Relaxed structures: KSnFI2

In KSnFI2, every F atom was replaced by H, Cl or Br. Each began in the structure of KSnFI2, and the atoms and the lattice relaxed within its symmetry.

KSnFI2 (P21/m), relaxed in rVV10 (our DFT code):
{"group": "P2_1/m", "cell": {"a": 8.308, "b": 4.555, "c": 9.047, "beta": 110.14}, "sites": [["F", "2e", 0.1783, 0.25, 0.5893], ["I", "2e", 0.1133, 0.75, 0.8751], ["I", "2e", 0.4319, 0.25, 0.2869], ["K", "2e", 0.1557, 0.75, 0.4204], ["Sn", "2e", 0.3572, 0.25, 0.8254]]}

KSnFI2 (P21/m), relaxed in LDA (GPAW):
{"group": "P2_1/m", "cell": {"a": 8.031, "b": 4.366, "c": 8.811, "beta": 111.26}, "sites": [["F", "2e", 0.1853, 0.25, 0.5967], ["I", "2e", 0.1176, 0.75, 0.8761], ["I", "2e", 0.4302, 0.25, 0.2881], ["K", "2e", 0.1531, 0.75, 0.4231], ["Sn", "2e", 0.3698, 0.25, 0.8348]]}

KSnFI2 (P21/m), relaxed in vdW-DF2 (VASP):
{"group": "P2_1/m", "cell": {"a": 8.613, "b": 4.698, "c": 9.338, "beta": 108.28}, "sites": [["F", "2e", 0.1714, 0.25, 0.5835], ["I", "2e", 0.0968, 0.75, 0.862], ["I", "2e", 0.4388, 0.25, 0.2805], ["K", "2e", 0.1614, 0.75, 0.4254], ["Sn", "2e", 0.3347, 0.25, 0.8145]]}

KSnFI2 (P21/m), relaxed in optB88-vdW (SIESTA):
{"group": "P2_1/m", "cell": {"a": 8.372, "b": 4.585, "c": 8.911, "beta": 109.6}, "sites": [["F", "2e", 0.1731, 0.25, 0.5843], ["I", "2e", 0.1147, 0.75, 0.8796], ["I", "2e", 0.4348, 0.25, 0.286], ["K", "2e", 0.154, 0.75, 0.419], ["Sn", "2e", 0.3538, 0.25, 0.826]]}

KSnHI2 (P21/m), unstable to distortion according to a learned potential, relaxed in vdW-DF2 (VASP):
{"group": "P2_1/m", "cell": {"a": 9.11, "b": 4.713, "c": 9.24, "beta": 109.22}, "sites": [["H", "2e", 0.2373, 0.25, 0.5924], ["I", "2e", 0.0904, 0.75, 0.8133], ["I", "2e", 0.4317, 0.25, 0.273], ["K", "2e", 0.2019, 0.75, 0.4093], ["Sn", "2e", 0.3424, 0.25, 0.8036]]}

KSnClI2 (P21/m), relaxed in vdW-DF2 (VASP):
{"group": "P2_1/m", "cell": {"a": 9.018, "b": 4.869, "c": 9.403, "beta": 104.87}, "sites": [["Cl", "2e", 0.4489, 0.25, 0.8436], ["I", "2e", 0.0941, 0.75, 0.8705], ["I", "2e", 0.2738, 0.75, 0.4601], ["K", "2e", 0.3347, 0.25, 0.1667], ["Sn", "2e", 0.1723, 0.25, 0.6661]]}

KSnClI2 (P21/m), relaxed in r2SCAN+rVV10 (our DFT code):
{"group": "P2_1/m", "cell": {"a": 8.811, "b": 4.612, "c": 9.009, "beta": 108.46}, "sites": [["Cl", "2e", 0.1611, 0.25, 0.5689], ["I", "2e", 0.1479, 0.75, 0.9117], ["I", "2e", 0.465, 0.25, 0.2975], ["K", "2e", 0.1622, 0.75, 0.3352], ["Sn", "2e", 0.3641, 0.25, 0.8367]]}

KSnBrI2 (P21/m), relaxed in rVV10 (our DFT code):
{"group": "P2_1/m", "cell": {"a": 9.081, "b": 4.69, "c": 9.163, "beta": 105.61}, "sites": [["Br", "2e", 0.1629, 0.25, 0.5604], ["I", "2e", 0.1454, 0.75, 0.9155], ["I", "2e", 0.4549, 0.25, 0.2845], ["K", "2e", 0.1578, 0.75, 0.3124], ["Sn", "2e", 0.3617, 0.25, 0.8401]]}

KSnBrI2 (P21/m), relaxed in LDA (GPAW):
{"group": "P2_1/m", "cell": {"a": 8.737, "b": 4.491, "c": 8.929, "beta": 106.89}, "sites": [["Br", "2e", 0.1641, 0.25, 0.5699], ["I", "2e", 0.1555, 0.75, 0.9218], ["I", "2e", 0.4586, 0.25, 0.2956], ["K", "2e", 0.1561, 0.75, 0.3154], ["Sn", "2e", 0.3776, 0.25, 0.8488]]}

KSnBrI2 (P21/m), relaxed in vdW-DF2 (VASP):
{"group": "P2_1/m", "cell": {"a": 9.407, "b": 4.844, "c": 9.614, "beta": 102.0}, "sites": [["Br", "2e", 0.4552, 0.25, 0.8284], ["I", "2e", 0.1002, 0.75, 0.8745], ["I", "2e", 0.2379, 0.75, 0.4425], ["K", "2e", 0.3037, 0.25, 0.154], ["Sn", "2e", 0.1718, 0.25, 0.6655]]}

KSnBrI2 (P21/m), relaxed in r2SCAN+rVV10 (our DFT code):
{"group": "P2_1/m", "cell": {"a": 8.988, "b": 4.597, "c": 9.217, "beta": 106.8}, "sites": [["Br", "2e", 0.1661, 0.25, 0.5667], ["I", "2e", 0.1545, 0.75, 0.9149], ["I", "2e", 0.4578, 0.25, 0.2915], ["K", "2e", 0.1539, 0.75, 0.3102], ["Sn", "2e", 0.3714, 0.25, 0.8387]]}

KSnBrI2 (P21/m), relaxed in optB88-vdW (SIESTA):
{"group": "P2_1/m", "cell": {"a": 9.086, "b": 4.733, "c": 9.112, "beta": 105.27}, "sites": [["Br", "2e", 0.4395, 0.25, 0.84], ["I", "2e", 0.0834, 0.75, 0.8568], ["I", "2e", 0.2821, 0.75, 0.4586], ["K", "2e", 0.3173, 0.25, 0.1638], ["Sn", "2e", 0.1555, 0.25, 0.6421]]}

KSnHI2 (P21/m), held on the lattice of KSnFI2, relaxed in rVV10 (our DFT code):
{"group": "P2_1/m", "cell": {"a": 8.308, "b": 4.555, "c": 9.047, "beta": 110.14}, "sites": [["H", "2e", 0.2088, 0.25, 0.609], ["I", "2e", 0.1046, 0.75, 0.8593], ["I", "2e", 0.4278, 0.25, 0.2865], ["K", "2e", 0.1736, 0.75, 0.4113], ["Sn", "2e", 0.3574, 0.25, 0.8201]]}

KSnHI2 (P21/m), held on the lattice of KSnFI2, relaxed in vdW-DF2 (VASP):
{"group": "P2_1/m", "cell": {"a": 8.614, "b": 4.698, "c": 9.335, "beta": 108.25}, "sites": [["H", "2e", 0.2118, 0.25, 0.6034], ["I", "2e", 0.0858, 0.75, 0.8387], ["I", "2e", 0.4335, 0.25, 0.2815], ["K", "2e", 0.1889, 0.75, 0.4146], ["Sn", "2e", 0.3384, 0.25, 0.809]]}

KSnHI2 (P21/m), held on the lattice of KSnFI2, relaxed in r2SCAN+rVV10 (our DFT code):
{"group": "P2_1/m", "cell": {"a": 8.24, "b": 4.481, "c": 9.101, "beta": 110.86}, "sites": [["H", "2e", 0.2226, 0.25, 0.6149], ["I", "2e", 0.1105, 0.75, 0.8495], ["I", "2e", 0.4236, 0.25, 0.2841], ["K", "2e", 0.1761, 0.75, 0.4163], ["Sn", "2e", 0.3675, 0.25, 0.8228]]}
